Relaxed surfaces of Na4ZnWN4 (I222)

Miller indices refer to the conventional cell with roughly a = 5.4 Å, b = 5.7 Å, c = 9.5 Å. A slab's termination, or an adsorbate's site, needn't be the most stable one. Unless it was free, the lattice is the bulk crystal's, which may come from another functional.

A (001) slab (12 N, 12 Na, 3 W and 3 Zn atoms), relaxed in r2SCAN:
30
Lattice="5.332 0 0 0 5.6898 0 0 0 28.0526" pbc="T T F"
Na 0.746 5.177 7.706
Na 3.42 0.594 8.117
N 1.118 1.703 8.343
N 4.147 3.993 8.312
Zn 2.59 3.035 9.2
W 5.261 2.803 9.313
N 4.012 1.826 10.324
N 1.107 3.84 10.376
Na 2.439 0.081 10.91
Na 5.137 5.632 11.159
Na 2.547 2.845 12.081
Na 5.209 2.833 12.436
N 1.347 1.008 12.943
N 3.716 4.676 12.939
W 2.532 5.685 14.015
Zn 5.199 5.685 14.015
N 3.716 1.004 15.09
N 1.347 4.672 15.086
Na 5.209 2.847 15.593
Na 2.547 2.834 15.948
Na 5.137 0.048 16.87
Na 2.439 5.598 17.119
N 1.107 1.84 17.653
N 4.012 3.854 17.705
W 5.261 2.876 18.716
Zn 2.59 2.644 18.829
N 4.147 1.686 19.717
N 1.118 3.976 19.686
Na 3.42 5.085 19.912
Na 0.746 0.502 20.323

A (011) slab (12 N, 12 Na, 3 W and 3 Zn atoms), relaxed in r2SCAN:
30
Lattice="5.332 0 0 2.666 5.514 0 0 0 27.7938" pbc="T T F"
N 3.836 0.446 7.611
Na 5.269 2.301 7.617
Na 2.664 2.748 7.578
N 4.173 4.043 8.713
W 2.676 0.008 8.994
Zn 2.673 5.472 9.01
N 1.466 1.452 9.279
N 6.521 5.123 10.43
Na 2.649 3.067 10.527
Na 5.319 2.848 10.614
Na 5.343 0.105 12.274
Na 5.348 5.351 12.436
N 3.867 3.342 12.482
N 1.498 1.497 13.575
W 2.682 2.936 13.897
Zn 5.349 2.936 13.897
N 6.83 4.375 14.219
N 3.867 2.53 15.312
Na 5.348 0.52 15.358
Na 2.677 0.253 15.52
Na 5.319 3.023 17.18
Na 2.649 2.805 17.267
N 1.189 0.748 17.364
N 6.798 4.419 18.515
W 5.342 0.349 18.8
Zn 2.673 0.4 18.784
N 4.173 1.828 19.081
Na 2.664 3.124 20.216
Na 5.269 3.571 20.176
N 3.836 5.425 20.183

A (103) slab (16 N, 16 Na, 4 W and 4 Zn atoms), relaxed in r2SCAN with the first 15 atoms held:
40
Lattice="5.6898 0 0 -2.8449 9.2886 0 0 0 26.214" pbc="T T F"
N -1.009 5.534 11.429
Na 2.845 3.992 11.732
Na 0 0.919 11.771
W 0 7.099 11.751
N -1.009 8.665 12.074
Na 2.845 1.546 12.833
N 1.009 2.982 12.936
Zn 0 4.804 13.107
N 1.009 6.626 13.278
Na 2.845 8.062 13.381
N 4.68 0.942 14.14
Na 0 8.689 14.443
W 0 2.508 14.463
Na 2.845 5.616 14.482
N -1.009 4.074 14.785
Na 0.52 2.548 7.307
N 3.97 2.4 7.688
Na 5.005 0.212 8.861
N 1.52 1.011 8.942
Na 0.27 5.683 9.013
W 2.832 2.403 9.125
N 1.946 4.053 9.319
Na 2.86 6.268 10.169
N 0.973 7.615 10.203
Zn 2.578 0.024 10.313
N 3.817 1.874 10.647
Na 0.001 3.362 10.607
N -1.906 7.753 15.572
Na -0.04 6.166 15.734
Zn 5.41 0.308 15.894
N 0.99 1.971 15.992
Na 2.931 3.229 16.041
N 2.02 5.482 16.937
W 2.79 7.245 17.061
Na 2.168 0.161 17.33
N 1.472 8.569 17.253
Na 0.417 3.742 17.433
Zn 3.402 5.154 18.446
N -1.753 7.071 18.547
Na 0.477 7.114 18.998
